Relaxed crystal structures

N4S4O2 (P21/c), relaxed in r2SCAN+rVV10:
{"group": "P2_1/c", "cell": {"a": 10.151, "b": 8.055, "c": 8.465, "beta": 113.41}, "sites": [["N", "4e", 0.0778, 0.1033, 0.179], ["N", "4e", 0.1282, 0.073, 0.6455], ["N", "4e", 0.3707, 0.0631, 0.3259], ["N", "4e", 0.3977, 0.1082, 0.7902], ["S", "4e", 0.0249, 0.227, 0.587], ["S", "4e", 0.2147, 0.5053, 0.7856], ["S", "4e", 0.2607, 0.0538, 0.8304], ["S", "4e", 0.4631, 0.2126, 0.3129], ["O", "4e", 0.2434, 0.1648, 0.9549], ["O", "4e", 0.2763, 0.6198, 0.3695]]}

KGeON (Pca21), relaxed in r2SCAN+rVV10:
{"group": "Pca2_1", "cell": {"a": 5.723, "b": 8.029, "c": 5.215}, "sites": [["K", "4a", 0.0475, 0.1367, 0], ["Ge", "4a", 0.0906, 0.5956, 0.0302], ["O", "4a", 0.0292, 0.8061, 0.9961], ["N", "4a", 0.1269, 0.5417, 0.375]]}

CaTaO2N (Pmc21), relaxed in r2SCAN+rVV10:
{"group": "Pmc2_1", "cell": {"a": 7.771, "b": 5.542, "c": 5.648}, "sites": [["Ca", "2a", 0, 0.2356, 0], ["Ca", "2b", 0.5, 0.257, 0.0842], ["Ta", "4c", 0.2543, 0.2643, 0.5471], ["O", "2a", 0, 0.3296, 0.5506], ["O", "2b", 0.5, 0.1518, 0.5042], ["O", "4c", 0.2028, 0.039, 0.2376], ["N", "4c", 0.2958, 0.4633, 0.8187]]}

BaErAl3SiO3N4 (P63mc), relaxed in r2SCAN+rVV10:
{"group": "P6_3mc", "cell": {"a": 6.079, "c": 10.035}, "sites": [["Ba", "2b", "1/3", "2/3", 0], ["Er", "2b", "1/3", "2/3", 0.385], ["Al", "6c", 0.1656, 0.8344, 0.687], ["Si", "2a", 0, 0, 0.4494], ["O", "6c", 0.4891, 0.5109, 0.7431], ["N", "2a", 0, 0, 0.2677], ["N", "6c", 0.1544, 0.8456, 0.5055]]}
